Relaxed structures from a DFT study of the etch step (*O)SiF3 + NH3(g) → *OH + SiF3(NH2)(g) (NH3 breaking the last Si-O back bond; once the site has reacted with 1 HF) on α-quartz SiO2(0001) with 9.7 geminal silanols per nm²

They can include metastable forms, forms that only their symmetry keeps from distorting, and reference structures, such as a clean host or a free molecule. Many lattices were held, and may come from another functional. Learned potentials proposed many of the starting structures, and made any amorphous part.

A slab (3 F, 30 H, 1 N, 82 O and 35 Si atoms), relaxed in r2SCAN+rVV10 with the first 56 atoms held:
151
Lattice="12.8783 0 0 -6.4392 11.153 0 0 0 25" pbc="T T F"
O 4.898 0.035 6
H 0.004 0.703 6.009
O 0.299 1.628 6
H 8.283 2.296 6.009
O 8.578 3.221 6
H 3.683 3.89 6.009
O 3.978 4.815 6
H -0.916 5.483 6.009
O -0.621 6.408 6
H 7.363 7.076 6.009
O 7.658 8.001 6
H 2.764 8.669 6.009
O 3.058 9.595 6
H -1.836 10.263 6.009
H 6.634 0.006 6.192
H 2.035 1.599 6.192
H 10.314 3.192 6.192
H 5.714 4.786 6.192
H 1.115 6.379 6.192
H -3.484 7.972 6.192
H 4.794 9.565 6.192
O 7.541 0.274 6.441
O 2.942 1.867 6.441
O -1.658 3.46 6.441
O 6.621 5.053 6.441
O 2.022 6.647 6.441
O -2.578 8.24 6.441
O 5.701 9.833 6.441
Si 4.106 0.968 7.098
Si -0.493 2.562 7.098
Si 7.786 4.155 7.098
Si 3.187 5.748 7.098
Si -1.413 7.341 7.098
Si 6.866 8.935 7.098
Si 2.267 10.528 7.098
O 9.677 0.513 7.697
O 5.077 2.107 7.697
O 0.478 3.7 7.697
O 8.757 5.293 7.697
O 4.157 6.887 7.697
O -0.442 8.48 7.697
O -5.042 10.073 7.697
O -0.869 1.538 8.291
O 7.41 3.131 8.291
O 2.81 4.724 8.291
O -1.789 6.317 8.291
O 6.49 7.911 8.291
O 1.891 9.504 8.291
O -2.709 11.097 8.291
Si 10.744 0.739 8.89
Si 6.144 2.333 8.89
Si 1.545 3.926 8.89
Si -3.054 5.519 8.89
Si 5.225 7.113 8.89
Si 0.625 8.706 8.89
Si -3.974 10.299 8.89
O 6.625 0.91 9.48
O 2.05 2.516 9.495
O 10.298 4.109 9.508
O 5.707 5.692 9.474
O 1.075 7.278 9.482
O -3.49 8.885 9.48
O 4.801 10.472 9.47
O 10.052 1.571 10.086
O 5.476 3.162 10.102
O 0.861 4.755 10.097
O 9.135 6.384 10.093
O 4.523 7.937 10.083
O -0.063 9.532 10.092
O -4.648 11.135 10.095
Si 1.75 1.477 10.696
Si 10.005 3.059 10.705
Si 5.433 4.663 10.689
Si 0.827 6.25 10.703
Si -3.731 7.878 10.721
Si 4.468 9.437 10.665
Si -0.126 11.028 10.682
O 4.839 0.089 11.3
O 0.274 1.693 11.31
O 8.54 3.268 11.348
O 3.97 4.855 11.343
O 2.99 9.69 11.259
O -0.593 6.436 11.444
O 7.76 8.217 11.487
O -1.746 3.264 11.847
O 6.569 4.922 11.808
O 1.991 6.508 11.793
O -2.546 8.097 11.79
O 5.559 9.634 11.837
O 7.402 0.085 11.859
O 2.848 1.674 11.874
Si 2.316 10.577 12.431
Si 4.149 0.943 12.483
Si -0.435 2.571 12.471
Si 7.848 4.203 12.478
Si 3.272 5.798 12.455
Si -1.326 7.373 12.543
Si 6.872 9.037 12.553
O 9.78 0.561 12.926
O 0.627 3.654 13.006
O 8.943 5.263 13
O 4.34 6.882 12.969
O 5.21 2.002 13.071
O -0.288 8.474 13.113
O -5.183 10.355 13.137
H -5.8 11.04 13.456
O -0.818 1.592 13.705
O 2.807 4.949 13.747
O 1.99 9.652 13.717
O -2.701 11.123 13.709
O 7.362 3.342 13.75
O -1.833 6.549 13.83
O 6.468 8.118 13.809
Si 10.747 0.778 14.218
Si 6.19 2.388 14.315
Si 1.568 4.045 14.263
Si -2.987 5.509 14.305
Si 5.244 7.179 14.286
Si 0.766 8.779 14.303
F -3.726 8.729 14.373
Si -3.593 10.262 14.712
O -2.068 4.249 14.784
O 4.949 10.597 14.825
O 5.994 5.897 14.927
O 7.02 1.17 14.985
O 2.26 2.766 14.991
H 3.228 2.853 14.988
O 1.48 7.489 14.964
H 10.397 3.425 15.117
H 1.044 6.626 15.147
H 4.509 9.77 15.1
H 6.705 0.257 15.168
H -0.317 4.731 15.217
H 5.564 5.065 15.202
H 8.953 1.577 15.272
O 9.92 1.713 15.276
O 0.643 4.929 15.279
H 3.347 7.773 15.305
O 4.299 7.991 15.344
O 5.275 3.204 15.388
H 8.037 6.154 15.36
O 0.051 9.741 15.416
O 8.981 6.019 15.533
F -4.754 10.966 15.51
H -0.875 9.598 15.667
F -2.553 10.114 15.963
H 4.918 2.686 16.201
H 4.223 0.818 17.221
H 3.098 1.994 17.158
N 4.09 1.822 17.31
H 4.302 2.073 18.269

A slab (3 F, 30 H, 1 N, 82 O and 35 Si atoms), relaxed in r2SCAN+rVV10 with the first 56 atoms held:
151
Lattice="12.8783 0 0 -6.4392 11.153 0 0 0 25" pbc="T T F"
O 4.898 0.035 6
H 0.004 0.703 6.009
O 0.299 1.628 6
H 8.283 2.296 6.009
O 8.578 3.221 6
H 3.683 3.89 6.009
O 3.978 4.815 6
H -0.916 5.483 6.009
O -0.621 6.408 6
H 7.363 7.076 6.009
O 7.658 8.001 6
H 2.764 8.669 6.009
O 3.058 9.595 6
H -1.836 10.263 6.009
H 6.634 0.006 6.192
H 2.035 1.599 6.192
H 10.314 3.192 6.192
H 5.714 4.786 6.192
H 1.115 6.379 6.192
H -3.484 7.972 6.192
H 4.794 9.565 6.192
O 7.541 0.274 6.441
O 2.942 1.867 6.441
O -1.658 3.46 6.441
O 6.621 5.053 6.441
O 2.022 6.647 6.441
O -2.578 8.24 6.441
O 5.701 9.833 6.441
Si 4.106 0.968 7.098
Si -0.493 2.562 7.098
Si 7.786 4.155 7.098
Si 3.187 5.748 7.098
Si -1.413 7.341 7.098
Si 6.866 8.935 7.098
Si 2.267 10.528 7.098
O 9.677 0.513 7.697
O 5.077 2.107 7.697
O 0.478 3.7 7.697
O 8.757 5.293 7.697
O 4.157 6.887 7.697
O -0.442 8.48 7.697
O -5.042 10.073 7.697
O -0.869 1.538 8.291
O 7.41 3.131 8.291
O 2.81 4.724 8.291
O -1.789 6.317 8.291
O 6.49 7.911 8.291
O 1.891 9.504 8.291
O -2.709 11.097 8.291
Si 10.744 0.739 8.89
Si 6.144 2.333 8.89
Si 1.545 3.926 8.89
Si -3.054 5.519 8.89
Si 5.225 7.113 8.89
Si 0.625 8.706 8.89
Si -3.974 10.299 8.89
O 6.622 0.908 9.472
O 2.046 2.519 9.506
O 10.298 4.105 9.496
O 5.712 5.7 9.494
O 1.09 7.287 9.495
O -3.479 8.887 9.478
O 4.79 10.471 9.473
O 10.051 1.575 10.085
O 5.478 3.165 10.101
O 0.86 4.762 10.092
O 9.145 6.381 10.096
O 4.491 7.934 10.066
O -0.066 9.538 10.09
O -4.655 11.136 10.088
Si 1.74 1.47 10.701
Si 10.006 3.064 10.698
Si 5.435 4.661 10.701
Si 0.831 6.252 10.708
Si -3.739 7.879 10.715
Si 4.437 9.428 10.659
Si -0.122 11.034 10.681
O 4.845 0.104 11.312
O 0.264 1.696 11.313
O 2.959 9.69 11.254
O 8.549 3.287 11.355
O 3.97 4.846 11.354
O -0.604 6.449 11.421
O 7.727 8.196 11.435
O 7.411 0.121 11.846
O -1.748 3.282 11.841
O 6.562 4.905 11.835
O 1.987 6.482 11.817
O -2.575 8.105 11.812
O 5.511 9.594 11.84
O 2.835 1.668 11.885
Si 2.315 10.599 12.428
Si 4.172 0.994 12.474
Si -0.437 2.592 12.461
Si 7.86 4.211 12.493
Si 3.279 5.784 12.474
Si -1.31 7.408 12.521
Si 6.875 9.052 12.51
O 9.813 0.566 12.904
O 5.217 2.104 12.999
O 0.63 3.686 12.977
O 8.935 5.294 13.015
O 4.36 6.853 12.992
O -0.237 8.491 13.044
O -5.16 10.352 13.007
H -5.73 10.962 13.5
O -0.823 1.665 13.735
O 1.972 9.717 13.734
O 3.844 0.071 13.767
O 7.414 3.337 13.778
O 2.821 4.922 13.77
O -1.806 6.588 13.824
O 6.506 8.14 13.79
Si 10.75 0.812 14.21
Si 6.175 2.427 14.274
Si 1.545 4.066 14.254
Si -2.979 5.572 14.294
Si 5.283 7.21 14.282
Si 0.749 8.82 14.298
O -2.096 4.303 14.815
O 1.495 7.519 14.93
O 4.971 10.657 14.855
O 6.922 1.17 14.96
O 2.264 2.801 14.992
O 6.048 5.958 14.967
F -3.475 9.078 14.984
Si -3.305 10.633 15.045
H 10.36 3.464 15.1
H 1.048 6.666 15.109
H 4.547 9.808 15.085
H 6.541 0.303 15.221
O 9.895 1.751 15.247
H -0.346 4.759 15.184
H 5.634 5.1 15.182
H 8.934 1.588 15.258
H 4.319 3.156 15.301
O 5.276 3.319 15.317
O 0.615 4.947 15.268
H 3.377 7.833 15.268
O 4.329 8.048 15.315
F 1.745 0.146 15.421
H 1.723 2.106 15.385
H 8.068 6.258 15.376
O -0.051 9.686 15.406
O 9.027 6.187 15.51
H -0.609 9.127 16.06
F -2.43 10.954 16.318
H -2.275 7.68 16.507
N -1.485 8.094 17.001
H -0.94 7.328 17.385
H -1.869 8.607 17.788

A slab (28 H, 82 O and 34 Si atoms), relaxed in r2SCAN+rVV10 with the first 56 atoms held:
144
Lattice="12.8783 0 0 -6.4392 11.153 0 0 0 25" pbc="T T F"
O 4.898 0.035 6
H 0.004 0.703 6.009
O 0.299 1.628 6
H 8.283 2.296 6.009
O 8.578 3.221 6
H 3.683 3.89 6.009
O 3.978 4.815 6
H -0.916 5.483 6.009
O -0.621 6.408 6
H 7.363 7.076 6.009
O 7.658 8.001 6
H 2.764 8.669 6.009
O 3.058 9.595 6
H -1.836 10.263 6.009
H 6.634 0.006 6.192
H 2.035 1.599 6.192
H 10.314 3.192 6.192
H 5.714 4.786 6.192
H 1.115 6.379 6.192
H -3.484 7.972 6.192
H 4.794 9.565 6.192
O 7.541 0.274 6.441
O 2.942 1.867 6.441
O -1.658 3.46 6.441
O 6.621 5.053 6.441
O 2.022 6.647 6.441
O -2.578 8.24 6.441
O 5.701 9.833 6.441
Si 4.106 0.968 7.098
Si -0.493 2.562 7.098
Si 7.786 4.155 7.098
Si 3.187 5.748 7.098
Si -1.413 7.341 7.098
Si 6.866 8.935 7.098
Si 2.267 10.528 7.098
O 9.677 0.513 7.697
O 5.077 2.107 7.697
O 0.478 3.7 7.697
O 8.757 5.293 7.697
O 4.157 6.887 7.697
O -0.442 8.48 7.697
O -5.042 10.073 7.697
O -0.869 1.538 8.291
O 7.41 3.131 8.291
O 2.81 4.724 8.291
O -1.789 6.317 8.291
O 6.49 7.911 8.291
O 1.891 9.504 8.291
O -2.709 11.097 8.291
Si 10.744 0.739 8.89
Si 6.144 2.333 8.89
Si 1.545 3.926 8.89
Si -3.054 5.519 8.89
Si 5.225 7.113 8.89
Si 0.625 8.706 8.89
Si -3.974 10.299 8.89
O 6.621 0.911 9.478
O 2.039 2.524 9.522
O 10.301 4.101 9.485
O 5.696 5.687 9.471
O 1.1 7.295 9.508
O -3.507 8.875 9.473
O 4.787 10.468 9.465
O 10.047 1.57 10.086
O 5.477 3.162 10.106
O 0.848 4.766 10.081
O 9.138 6.362 10.094
O 4.534 7.941 10.091
O -0.06 9.543 10.09
O -4.637 11.142 10.094
Si 1.749 1.472 10.721
Si 10.011 3.064 10.693
Si 5.431 4.665 10.693
Si 0.812 6.249 10.707
Si -3.79 7.86 10.699
Si 4.487 9.443 10.677
Si -0.088 11.035 10.69
O 3.017 9.679 11.306
O 4.896 0.091 11.367
O 0.28 1.681 11.351
O 8.554 3.297 11.352
O 3.972 4.856 11.361
O -0.644 6.461 11.38
O 7.656 8.106 11.399
O 7.464 0.126 11.835
O -1.737 3.277 11.824
O 6.57 4.932 11.809
O 1.944 6.448 11.85
O -2.635 8.119 11.807
O 5.586 9.679 11.826
O 2.876 1.682 11.879
Si 4.204 1.01 12.489
Si -0.437 2.591 12.478
Si 7.879 4.259 12.466
Si 3.259 5.769 12.489
Si -1.347 7.422 12.476
Si 6.91 9.052 12.498
Si 2.353 10.605 12.453
O 0.622 3.718 12.95
O 9.836 0.566 12.955
O 5.235 2.124 13.037
O 8.965 5.339 12.963
O 4.305 6.866 13.016
O -0.265 8.526 12.95
O -5.035 10.281 12.968
H -4.111 10.111 13.196
O 1.944 9.725 13.749
O 3.839 0.031 13.775
O -0.85 1.749 13.791
O 7.418 3.431 13.775
O 2.823 4.88 13.782
O -1.808 6.65 13.814
O 6.467 8.17 13.776
Si 0.651 8.889 14.237
Si 10.742 0.882 14.274
Si 6.202 2.508 14.287
Si 1.504 4.076 14.252
Si -3.011 5.661 14.286
Si 5.243 7.258 14.287
H 3.201 0.44 14.376
H -1.175 10 14.835
O -2.152 4.403 14.86
O 6.98 1.286 15.004
O 2.142 2.757 15.004
O 6.01 6.018 14.989
O 1.314 7.653 15.038
O 4.907 10.763 15.025
H 10.307 3.548 15.105
H 6.622 0.39 15.178
O 9.858 1.871 15.239
H -0.379 4.797 15.193
H 5.609 5.157 15.212
H 0.884 6.79 15.205
O -0.281 9.861 15.184
H 4.516 9.88 15.162
H 8.901 1.688 15.271
H 4.327 3.243 15.284
O 5.284 3.385 15.327
O 0.588 4.974 15.258
H 7.976 6.313 15.297
H 3.342 7.915 15.28
O 4.294 8.115 15.308
O 8.94 6.356 15.404
H 1.541 2.291 15.595
